Relaxed structures: P63/mcm Ti5Si3(10-10) on Pna21 MgSiN2(010)

2 cells of Ti5Si3(10-10) on 3 of MgSiN2(010), with [0001] along [100]; the film is strained by +3.1% and +0.3% in the plane and −0.6% along its normal. The learned potential PET-MAD placed the film on the substrate, for up to three pairs of terminations. DFT then relaxed up to 6 Å on each side of the interface, with the rest of the substrate held and the rest of the film rigid, and the same atoms of each slab alone.

The interface (36 Mg, 72 N, 60 Si and 40 Ti atoms), relaxed in r2SCAN+rVV10:
208
Lattice="0 5.2609 0 -14.9217 0 0 0 0 44.8" pbc="T T F"
N -12.028 2.103 6.984
N -7.054 2.103 6.984
N -2.08 2.103 6.984
Mg -10.006 2.171 7.14
Mg -5.032 2.171 7.14
Mg -0.058 2.171 7.14
N -14.2 0.272 7.379
N -9.226 0.272 7.379
N -4.252 0.272 7.379
Si -12.575 0.647 7.476
Si -7.601 0.647 7.476
Si -2.627 0.647 7.476
N -11.72 4.99 8.607
N -6.746 4.99 8.607
N -1.772 4.99 8.607
Mg -12.447 3.116 8.717
Mg -7.473 3.116 8.717
Mg -2.499 3.116 8.717
Si -9.989 4.886 8.779
Si -5.016 4.886 8.779
Si -0.042 4.886 8.779
N -14.544 3.203 8.961
N -9.571 3.203 8.961
N -4.597 3.203 8.961
N -14.539 0.575 10.199
N -9.565 0.575 10.199
N -4.591 0.575 10.199
Mg -12.431 0.452 10.442
Mg -7.457 0.452 10.442
Mg -2.483 0.452 10.442
Si -10.015 2.266 10.377
Si -5.042 2.266 10.377
Si -0.068 2.266 10.377
N -11.742 2.385 10.571
N -6.768 2.385 10.571
N -1.794 2.385 10.571
N -14.225 2.888 11.804
N -9.251 2.888 11.804
N -4.277 2.888 11.804
Si -12.499 3 11.999
Si -7.525 3 11.999
Si -2.551 3 11.999
Mg -9.95 4.82 11.982
Mg -4.976 4.82 11.982
Mg -0.003 4.82 11.982
N -12.052 4.688 12.192
N -7.078 4.688 12.192
N -2.104 4.688 12.192
N -12.052 2.057 13.412
N -7.078 2.057 13.412
N -2.104 2.057 13.412
Si -12.499 0.37 13.605
Si -7.525 0.37 13.605
Si -2.551 0.37 13.605
Mg -9.95 2.189 13.622
Mg -4.976 2.189 13.622
Mg -0.003 2.189 13.622
N -14.228 0.257 13.797
N -9.254 0.257 13.797
N -4.28 0.257 13.797
N -11.741 5.004 15.03
N -6.767 5.004 15.03
N -1.793 5.004 15.03
Mg -12.437 3.072 15.205
Mg -7.463 3.072 15.205
Mg -2.489 3.072 15.205
Si -10.012 4.891 15.222
Si -5.038 4.891 15.222
Si -0.065 4.891 15.222
N -14.539 3.204 15.415
N -9.565 3.204 15.415
N -4.591 3.204 15.415
N -14.539 0.573 16.635
N -9.565 0.573 16.635
N -4.591 0.573 16.635
Mg -12.437 0.441 16.844
Mg -7.463 0.441 16.844
Mg -2.489 0.441 16.844
Si -10.012 2.261 16.827
Si -5.038 2.261 16.827
Si -0.065 2.261 16.827
N -11.741 2.373 17.02
N -6.767 2.373 17.02
N -1.793 2.373 17.02
N -14.228 2.888 18.252
N -9.254 2.888 18.252
N -4.28 2.888 18.252
Si -12.499 3 18.445
Si -7.525 3 18.445
Si -2.551 3 18.445
Mg -9.95 4.82 18.428
Mg -4.976 4.82 18.428
Mg -0.003 4.82 18.428
N -12.052 4.688 18.637
N -7.078 4.688 18.637
N -2.104 4.688 18.637
N -12.052 2.057 19.857
N -7.078 2.057 19.857
N -2.104 2.057 19.857
Si -12.5 0.369 20.047
Si -7.524 0.381 20.046
Si -2.552 0.356 20.055
Mg -14.914 2.158 20.076
Mg -9.955 2.223 20.074
Mg -4.977 2.187 20.071
N -14.228 0.21 20.24
N -9.252 0.296 20.226
N -4.28 0.255 20.251
N -1.8 4.941 21.462
N -11.736 5.033 21.472
N -6.764 5.033 21.476
Mg -7.474 3.118 21.639
Mg -2.49 3.008 21.659
Mg -12.425 3.097 21.687
Si -0.076 4.817 21.653
Si -5.036 4.892 21.682
Si -10.008 4.975 21.665
N -9.568 3.291 21.848
N -14.547 3.133 21.911
N -4.586 3.2 21.868
N -14.529 0.473 23.036
N -9.548 0.716 23.043
N -4.589 0.565 23.1
Mg -12.471 0.513 23.24
Mg -2.471 0.312 23.332
Mg -7.482 0.541 23.268
Si -0.068 2.115 23.289
Si -5.045 2.254 23.274
Si -10.011 2.396 23.279
N -1.801 2.2 23.462
N -11.719 2.386 23.51
N -6.763 2.452 23.466
N -9.267 3.186 24.645
N -4.279 2.893 24.689
N -14.191 2.558 24.777
Si -2.56 2.976 24.785
Si -7.506 3.211 24.844
Mg -14.617 4.624 24.818
Mg -10.065 5.126 24.834
N -12.273 4.726 24.944
Si -12.423 2.949 25.02
N -1.825 4.517 24.977
N -7.123 4.901 25.041
Mg -4.998 4.903 24.967
Ti -7.177 0.88 26.608
Ti -14.492 1.777 26.664
Ti -9.218 3.223 26.745
Ti -4.414 2.527 26.829
Ti -1.762 4.119 26.866
Ti -12.067 5.03 26.858
Si -9.689 0.758 27.495
Si -2.163 1.437 27.54
Ti -11.906 2.426 27.56
Si -6.662 3.503 27.632
Si -14.25 4.15 27.702
Ti -4.402 5.148 27.712
Si -13.434 1.012 29.006
Si -5.971 1.375 28.964
Si -10.463 3.953 28.989
Si -3.016 3.603 29.076
Ti -8.312 2.374 29.315
Ti -8.078 5.004 29.29
Ti -0.672 2.567 29.372
Ti -0.887 5.212 29.422
Ti -10.996 1.17 29.874
Ti -12.866 3.754 29.946
Ti -3.57 1.137 29.961
Ti -5.4 3.799 30.006
Si -9.028 1.116 31.492
Ti -13.834 1.173 31.52
Ti -6.372 1.157 31.511
Si -1.572 1.211 31.537
Si -14.867 3.825 31.525
Ti -10.095 3.778 31.515
Si -7.439 3.767 31.503
Ti -2.603 3.806 31.549
Ti -11.035 1.169 33.13
Ti -3.574 1.169 33.13
Ti -12.889 3.79 33.131
Ti -5.428 3.79 33.131
Ti -8.231 5.11 33.649
Ti -0.77 5.11 33.649
Ti -8.232 2.481 33.65
Ti -0.772 2.481 33.65
Si -13.433 1.164 34.025
Si -5.972 1.164 34.025
Si -10.493 3.799 34.027
Si -3.032 3.799 34.027
Si -9.691 1.162 35.409
Si -2.23 1.162 35.409
Si -14.236 3.794 35.408
Si -6.775 3.794 35.408
Ti -11.963 2.479 35.772
Ti -4.503 2.479 35.772
Ti -11.965 5.109 35.774
Ti -4.504 5.109 35.774
Ti -14.754 1.163 36.309
Ti -7.293 1.163 36.309
Ti -9.17 3.793 36.311
Ti -1.709 3.793 36.311
Ti -10.264 1.17 37.825
Ti -2.803 1.17 37.825
Ti -13.662 3.796 37.825
Ti -6.201 3.796 37.825
Si -12.829 1.166 37.897
Si -5.368 1.166 37.897
Si -11.098 3.797 37.895
Si -3.637 3.797 37.895

The strained slab of P63/mcm Ti5Si3(10-10) alone (24 Si and 40 Ti atoms), relaxed in r2SCAN+rVV10:
64
Lattice="0 5.2609 0 -14.9217 0 0 0 0 24" pbc="T T F"
Ti -14.643 1.149 6.544
Ti -7.183 1.149 6.544
Ti -9.297 3.78 6.545
Ti -1.837 3.78 6.545
Si -9.707 1.149 6.872
Si -2.246 1.149 6.872
Si -14.234 3.78 6.873
Si -6.773 3.78 6.873
Ti -11.971 2.464 6.984
Ti -4.51 2.464 6.984
Ti -11.97 5.094 6.984
Ti -4.509 5.094 6.984
Si -13.389 1.148 8.72
Si -5.928 1.148 8.72
Si -10.552 3.779 8.721
Si -3.091 3.779 8.721
Ti -8.24 2.464 8.886
Ti -0.779 2.464 8.886
Ti -8.24 5.095 8.887
Ti -0.779 5.095 8.887
Ti -10.97 1.149 9.444
Ti -3.51 1.149 9.444
Ti -12.97 3.779 9.444
Ti -5.51 3.779 9.444
Ti -13.882 1.148 11.143
Si -9.048 1.15 11.092
Ti -6.421 1.148 11.143
Si -1.587 1.15 11.092
Si -14.894 3.778 11.092
Ti -10.059 3.78 11.144
Si -7.433 3.778 11.092
Ti -2.598 3.78 11.144
Ti -11.044 1.153 12.72
Ti -3.583 1.153 12.72
Ti -12.897 3.775 12.721
Ti -5.437 3.775 12.721
Ti -8.241 2.465 13.24
Ti -0.78 2.465 13.24
Ti -8.24 5.094 13.239
Ti -0.779 5.094 13.239
Si -13.442 1.148 13.615
Si -5.981 1.148 13.615
Si -10.501 3.783 13.617
Si -3.04 3.783 13.617
Si -9.699 1.146 14.999
Si -2.238 1.146 14.999
Si -14.245 3.778 14.998
Si -6.784 3.778 14.998
Ti -11.972 2.463 15.362
Ti -4.511 2.463 15.362
Ti -11.974 5.093 15.364
Ti -4.513 5.093 15.364
Ti -14.762 1.147 15.899
Ti -7.301 1.147 15.899
Ti -9.178 3.777 15.901
Ti -1.718 3.777 15.901
Ti -10.273 1.154 17.415
Ti -2.812 1.154 17.415
Ti -13.671 3.78 17.416
Ti -6.21 3.78 17.416
Si -12.837 1.15 17.487
Si -5.376 1.15 17.487
Si -11.106 3.781 17.485
Si -3.645 3.781 17.485

The interface (36 Mg, 72 N, 60 Si and 40 Ti atoms), relaxed in r2SCAN+rVV10:
208
Lattice="0 5.2609 0 -14.9217 0 0 0 0 44.8" pbc="T T F"
N -14.253 2.891 6.998
N -9.279 2.891 6.998
N -4.306 2.891 6.998
Mg -9.999 4.757 7.154
Mg -5.025 4.757 7.154
Mg -0.051 4.757 7.154
N -12.012 4.677 7.42
N -7.038 4.677 7.42
N -2.064 4.677 7.42
Si -12.716 3.144 7.478
Si -7.742 3.144 7.478
Si -2.768 3.144 7.478
N -12.038 2.048 8.602
N -7.064 2.048 8.602
N -2.09 2.048 8.602
Si -12.505 0.367 8.787
Si -7.532 0.367 8.787
Si -2.558 0.367 8.787
Mg -9.982 2.175 8.77
Mg -5.009 2.175 8.77
Mg -0.035 2.175 8.77
N -14.232 0.256 8.973
N -9.258 0.256 8.973
N -4.284 0.256 8.973
N -11.746 5.019 10.226
N -6.772 5.019 10.226
N -1.798 5.019 10.226
Mg -12.438 3.079 10.425
Mg -7.464 3.079 10.425
Mg -2.49 3.079 10.425
Si -10.015 4.893 10.406
Si -5.041 4.893 10.406
Si -0.067 4.893 10.406
N -14.549 3.203 10.599
N -9.575 3.203 10.599
N -4.601 3.203 10.599
N -14.541 0.576 11.819
N -9.567 0.576 11.819
N -4.593 0.576 11.819
Mg -12.437 0.441 12.033
Mg -7.463 0.441 12.033
Mg -2.489 0.441 12.033
Si -10.012 2.261 12.016
Si -5.038 2.261 12.016
Si -0.065 2.261 12.016
N -11.741 2.373 12.209
N -6.767 2.373 12.209
N -1.793 2.373 12.209
N -14.228 2.888 13.441
N -9.254 2.888 13.441
N -4.28 2.888 13.441
Si -12.499 3 13.634
Si -7.525 3 13.634
Si -2.551 3 13.634
Mg -9.95 4.82 13.617
Mg -4.976 4.82 13.617
Mg -0.003 4.82 13.617
N -12.052 4.688 13.826
N -7.078 4.688 13.826
N -2.104 4.688 13.826
N -12.052 2.057 15.046
N -7.078 2.057 15.046
N -2.104 2.057 15.046
Si -12.499 0.37 15.239
Si -7.525 0.37 15.239
Si -2.551 0.37 15.239
Mg -9.95 2.189 15.256
Mg -4.976 2.189 15.256
Mg -0.003 2.189 15.256
N -14.228 0.257 15.431
N -9.254 0.257 15.431
N -4.28 0.257 15.431
N -11.741 5.004 16.664
N -6.767 5.004 16.664
N -1.793 5.004 16.664
Mg -12.437 3.072 16.839
Mg -7.463 3.072 16.839
Mg -2.489 3.072 16.839
Si -10.012 4.891 16.856
Si -5.038 4.891 16.856
Si -0.065 4.891 16.856
N -14.539 3.204 17.049
N -9.565 3.204 17.049
N -4.591 3.204 17.049
N -14.539 0.573 18.269
N -9.565 0.573 18.269
N -4.591 0.573 18.269
Mg -12.437 0.441 18.479
Mg -7.463 0.441 18.479
Mg -2.489 0.441 18.479
Si -10.012 2.261 18.462
Si -5.038 2.261 18.462
Si -0.065 2.261 18.462
N -11.741 2.373 18.654
N -6.767 2.373 18.654
N -1.793 2.373 18.654
N -14.228 2.888 19.886
N -9.254 2.888 19.886
N -4.28 2.888 19.886
Si -12.501 3.01 20.079
Si -7.524 3.015 20.079
Si -2.552 2.969 20.093
Mg -9.947 4.83 20.056
Mg -4.976 4.816 20.073
Mg -0.015 4.803 20.056
N -12.054 4.699 20.269
N -7.077 4.704 20.277
N -2.108 4.655 20.272
N -2.099 1.995 21.502
N -12.075 2.079 21.505
N -7.067 2.091 21.491
Si -2.556 0.305 21.694
Si -12.515 0.382 21.678
Si -7.526 0.411 21.683
Mg 0 2.145 21.68
Mg -9.959 2.235 21.699
Mg -4.974 2.173 21.697
N -9.259 0.321 21.832
N -14.243 0.215 21.876
N -4.278 0.244 21.902
N -1.802 4.869 23.103
N -11.762 5.048 23.105
N -6.759 5.073 23.122
Mg -12.434 3.124 23.32
Mg -7.439 3.145 23.286
Si -0.067 4.816 23.297
Si -5.042 4.872 23.323
Si -10.026 5.002 23.271
Mg -2.462 2.877 23.378
N -9.52 3.346 23.432
N -14.575 3.12 23.471
N -4.573 3.172 23.469
N -9.58 0.731 24.595
N -14.53 0.475 24.7
N -4.607 0.509 24.803
Si -9.921 2.414 24.811
Mg -2.529 0.06 24.921
Mg -12.46 0.609 24.891
Si -0.018 2.188 24.91
Si -5.069 2.261 24.923
Mg -7.514 0.5 24.966
N -6.773 2.567 25.137
N -11.654 2.517 25.174
N -1.726 2.046 25.389
Ti -12.455 3.563 26.7
Ti -5.109 4.239 26.696
Ti -0.227 0.168 26.84
Ti -10.472 1.256 26.84
Ti -3.195 1.823 26.774
Ti -7.758 2.749 26.867
Ti -0.46 2.798 27.253
Si -2.602 4.398 27.534
Si -9.998 3.944 27.618
Si -12.979 1.123 27.698
Ti -7.775 0.097 27.76
Si -5.588 1.62 27.757
Si -1.765 1.298 28.935
Si -13.78 4.184 28.905
Si -6.271 3.831 29.018
Si -9.24 1.637 29.061
Ti -4.144 0.178 29.337
Ti -11.569 2.7 29.321
Ti -3.917 2.822 29.345
Ti -11.385 0.07 29.398
Ti -14.316 1.45 29.915
Ti -1.237 4.041 29.859
Ti -8.661 4.093 30.001
Ti -6.886 1.415 30.059
Si -12.324 1.437 31.496
Ti -9.682 1.434 31.537
Si -4.812 1.46 31.51
Ti -2.149 1.452 31.473
Si -10.7 4.033 31.518
Ti -13.376 4.077 31.469
Ti -5.847 4.076 31.525
Si -3.197 4.111 31.492
Ti -14.29 1.45 33.115
Ti -6.829 1.45 33.115
Ti -8.683 4.071 33.115
Ti -1.222 4.071 33.115
Ti -11.486 0.13 33.633
Ti -4.026 0.13 33.633
Ti -11.488 2.762 33.635
Ti -4.027 2.762 33.635
Si -9.227 1.445 34.01
Si -1.767 1.445 34.01
Si -13.748 4.08 34.012
Si -6.287 4.08 34.012
Si -12.946 1.443 35.393
Si -5.485 1.443 35.393
Si -10.031 4.075 35.392
Si -2.57 4.075 35.392
Ti -7.759 0.129 35.759
Ti -0.299 0.129 35.759
Ti -7.758 2.76 35.756
Ti -0.297 2.76 35.756
Ti -10.548 1.443 36.294
Ti -3.087 1.443 36.294
Ti -12.425 4.074 36.295
Ti -4.964 4.074 36.295
Ti -13.519 1.451 37.809
Ti -6.059 1.451 37.809
Ti -9.456 4.077 37.81
Ti -1.996 4.077 37.81
Si -8.623 1.447 37.882
Si -1.162 1.447 37.882
Si -14.353 4.078 37.88
Si -6.892 4.078 37.88

The interface (36 Mg, 72 N, 60 Si and 40 Ti atoms), relaxed in r2SCAN+rVV10:
208
Lattice="0 5.2609 0 -14.9217 0 0 0 0 44.8" pbc="T T F"
N -12.028 2.103 7.03
N -7.054 2.103 7.03
N -2.08 2.103 7.03
Mg -10.006 2.171 7.187
Mg -5.032 2.171 7.187
Mg -0.058 2.171 7.187
N -14.2 0.272 7.426
N -9.226 0.272 7.426
N -4.252 0.272 7.426
Si -12.575 0.647 7.523
Si -7.601 0.647 7.523
Si -2.627 0.647 7.523
N -11.72 4.99 8.654
N -6.746 4.99 8.654
N -1.772 4.99 8.654
Mg -12.447 3.116 8.764
Mg -7.473 3.116 8.764
Mg -2.499 3.116 8.764
Si -9.989 4.886 8.826
Si -5.016 4.886 8.826
Si -0.042 4.886 8.826
N -14.544 3.203 9.007
N -9.571 3.203 9.007
N -4.597 3.203 9.007
N -14.539 0.575 10.246
N -9.565 0.575 10.246
N -4.591 0.575 10.246
Si -10.015 2.266 10.424
Si -5.042 2.266 10.424
Si -0.068 2.266 10.424
Mg -12.431 0.452 10.489
Mg -7.457 0.452 10.489
Mg -2.483 0.452 10.489
N -11.742 2.385 10.617
N -6.768 2.385 10.617
N -1.794 2.385 10.617
N -14.225 2.888 11.851
N -9.251 2.888 11.851
N -4.277 2.888 11.851
Si -12.499 3 12.046
Si -7.525 3 12.046
Si -2.551 3 12.046
Mg -9.95 4.82 12.029
Mg -4.976 4.82 12.029
Mg -0.003 4.82 12.029
N -12.052 4.688 12.239
N -7.078 4.688 12.239
N -2.104 4.688 12.239
N -12.052 2.057 13.459
N -7.078 2.057 13.459
N -2.104 2.057 13.459
Si -12.499 0.37 13.651
Si -7.525 0.37 13.651
Si -2.551 0.37 13.651
Mg -9.95 2.189 13.668
Mg -4.976 2.189 13.668
Mg -0.003 2.189 13.668
N -14.228 0.257 13.844
N -9.254 0.257 13.844
N -4.28 0.257 13.844
N -11.741 5.004 15.076
N -6.767 5.004 15.076
N -1.793 5.004 15.076
Mg -12.437 3.072 15.252
Mg -7.463 3.072 15.252
Mg -2.489 3.072 15.252
Si -10.012 4.891 15.269
Si -5.038 4.891 15.269
Si -0.065 4.891 15.269
N -14.539 3.204 15.461
N -9.565 3.204 15.461
N -4.591 3.204 15.461
N -14.539 0.573 16.681
N -9.565 0.573 16.681
N -4.591 0.573 16.681
Mg -12.437 0.441 16.891
Mg -7.463 0.441 16.891
Mg -2.489 0.441 16.891
Si -10.012 2.261 16.874
Si -5.038 2.261 16.874
Si -0.065 2.261 16.874
N -11.741 2.373 17.067
N -6.767 2.373 17.067
N -1.793 2.373 17.067
N -14.228 2.888 18.299
N -9.254 2.888 18.299
N -4.28 2.888 18.299
Si -12.499 3 18.491
Si -7.525 3 18.491
Si -2.551 3 18.491
Mg -9.95 4.82 18.474
Mg -4.976 4.82 18.474
Mg -0.003 4.82 18.474
N -12.052 4.688 18.684
N -7.078 4.688 18.684
N -2.104 4.688 18.684
N -12.052 2.057 19.904
N -7.078 2.057 19.904
N -2.104 2.057 19.904
Si -12.494 0.362 20.113
Si -7.532 0.371 20.08
Si -2.546 0.376 20.091
Mg -14.911 2.196 20.134
Mg -9.961 2.177 20.123
Mg -4.964 2.197 20.127
N -9.261 0.235 20.285
N -14.224 0.256 20.301
N -4.271 0.262 20.277
N -6.757 4.979 21.464
N -1.785 5.043 21.529
Mg -7.523 3.107 21.639
N -11.75 4.997 21.55
Mg -2.439 3.108 21.714
Si -10.018 4.878 21.727
Si -5.043 4.89 21.688
Si -0.055 4.915 21.735
Mg -12.416 3.041 21.759
N -9.585 3.186 21.949
N -4.533 3.229 21.918
N -14.553 3.216 21.955
N -9.494 0.547 23.087
N -4.675 0.6 23.086
Mg -7.407 0.495 23.229
N -14.545 0.593 23.16
Mg -2.608 0.549 23.262
Si -9.974 2.186 23.344
Si -5.094 2.279 23.276
Si -0.039 2.28 23.402
N -6.799 2.428 23.381
Mg -12.429 0.385 23.451
N -11.683 2.289 23.577
N -1.794 2.422 23.591
N -9.134 2.728 24.818
N -4.445 2.783 24.821
N -14.117 2.997 24.764
Mg -0.338 4.754 24.769
Si -7.375 3.004 24.911
Mg -9.571 4.801 24.942
Si -12.331 3.021 25.019
Si -2.705 3.062 24.952
N -7.275 4.773 24.983
N -2.544 4.788 24.988
Mg -4.86 4.995 25.028
N -11.708 4.635 25.114
Si -9.521 2.105 26.519
Si -7.164 0.225 26.607
Ti -11.615 0.564 26.596
Ti -5.523 2.553 26.642
Ti -14.104 2.663 26.873
Ti -2.555 5.232 26.923
Si -1.75 2.522 27.007
Si -14.905 0.187 27.094
Ti -11.251 2.812 28.324
Ti -5.438 0.002 28.364
Ti -3.663 2.639 28.585
Ti -8.381 3.934 28.637
Ti -13.103 0.036 28.676
Ti -8.332 1.305 28.717
Ti -0.902 3.98 29.007
Si -10.63 0.089 29.139
Ti -0.914 1.357 29.111
Si -6.108 2.66 29.223
Si -13.568 2.672 29.386
Si -3.143 5.25 29.429
Si -9.805 2.624 30.589
Si -6.934 5.25 30.604
Si -14.381 0.001 30.821
Si -2.369 2.692 30.792
Ti -12.077 1.343 31.094
Ti -4.67 1.341 31.083
Ti -12.045 3.993 31.063
Ti -4.674 3.956 31.101
Ti -9.325 0.029 31.519
Ti -7.425 2.628 31.55
Ti -1.822 0.038 31.703
Ti -14.907 2.648 31.671
Ti -13.954 0.04 33.22
Si -11.294 0.03 33.218
Ti -6.494 0.04 33.22
Si -3.833 0.03 33.218
Ti -10.246 2.644 33.219
Ti -2.785 2.644 33.219
Si -12.908 2.66 33.219
Si -5.448 2.66 33.219
Ti -9.32 0.027 34.807
Ti -1.859 0.027 34.807
Ti -14.883 2.662 34.809
Ti -7.422 2.662 34.809
Ti -12.101 1.343 35.393
Ti -4.64 1.343 35.393
Ti -12.102 3.974 35.396
Ti -4.641 3.974 35.396
Si -14.398 0.034 35.665
Si -6.937 0.034 35.665
Si -9.806 2.659 35.665
Si -2.345 2.659 35.665
Si -10.645 0.031 37.242
Si -3.184 0.031 37.242
Si -13.555 2.658 37.246
Si -6.094 2.658 37.246
Ti -8.37 1.345 37.407
Ti -0.909 1.345 37.407
Ti -8.37 3.974 37.404
Ti -0.909 3.974 37.404
Ti -13.125 0.029 37.834
Ti -5.665 0.029 37.834
Ti -11.075 2.661 37.837
Ti -3.614 2.661 37.837

The strained slab of P63/mcm Ti5Si3(10-10) alone (24 Si and 40 Ti atoms), relaxed in r2SCAN+rVV10:
64
Lattice="0 5.2609 0 -14.9217 0 0 0 0 24" pbc="T T F"
Ti -10.12 0.054 6.55
Si -7.546 0.056 6.459
Ti -2.659 0.054 6.55
Si -0.085 0.056 6.459
Ti -14.059 2.687 6.55
Si -9.172 2.685 6.459
Ti -6.598 2.687 6.55
Si -1.711 2.685 6.459
Ti -13.042 0.055 8.066
Ti -5.581 0.055 8.066
Ti -11.137 2.685 8.066
Ti -3.676 2.685 8.066
Ti -8.359 1.37 8.6
Ti -0.898 1.37 8.6
Ti -8.358 4.001 8.601
Ti -0.898 4.001 8.601
Si -10.641 0.054 8.974
Si -3.18 0.054 8.974
Si -13.538 2.685 8.974
Si -6.077 2.685 8.974
Si -14.36 0.057 10.365
Si -6.899 0.057 10.365
Si -9.819 2.686 10.365
Si -2.358 2.686 10.365
Ti -12.089 1.371 10.735
Ti -4.628 1.371 10.735
Ti -12.09 4.001 10.736
Ti -4.629 4.001 10.736
Ti -9.29 0.054 11.27
Ti -1.829 0.054 11.27
Ti -14.889 2.687 11.27
Ti -7.428 2.687 11.27
Ti -13.943 0.067 12.87
Si -11.282 0.057 12.869
Ti -6.482 0.067 12.87
Si -3.821 0.057 12.869
Si -12.897 2.686 12.869
Ti -10.234 2.671 12.869
Si -5.436 2.686 12.869
Ti -2.774 2.671 12.869
Ti -9.309 0.053 14.457
Ti -1.848 0.053 14.457
Ti -14.871 2.688 14.459
Ti -7.411 2.688 14.459
Ti -12.089 1.37 15.043
Ti -4.628 1.37 15.043
Ti -12.091 4.001 15.046
Ti -4.63 4.001 15.046
Si -14.386 0.06 15.315
Si -6.925 0.06 15.315
Si -9.794 2.686 15.315
Si -2.333 2.686 15.315
Si -10.633 0.057 16.892
Si -3.172 0.057 16.892
Si -13.543 2.685 16.896
Si -6.082 2.685 16.896
Ti -8.358 1.372 17.057
Ti -0.898 1.372 17.057
Ti -8.359 4.001 17.054
Ti -0.898 4.001 17.054
Ti -13.114 0.055 17.484
Ti -5.653 0.055 17.484
Ti -11.063 2.687 17.488
Ti -3.603 2.687 17.488
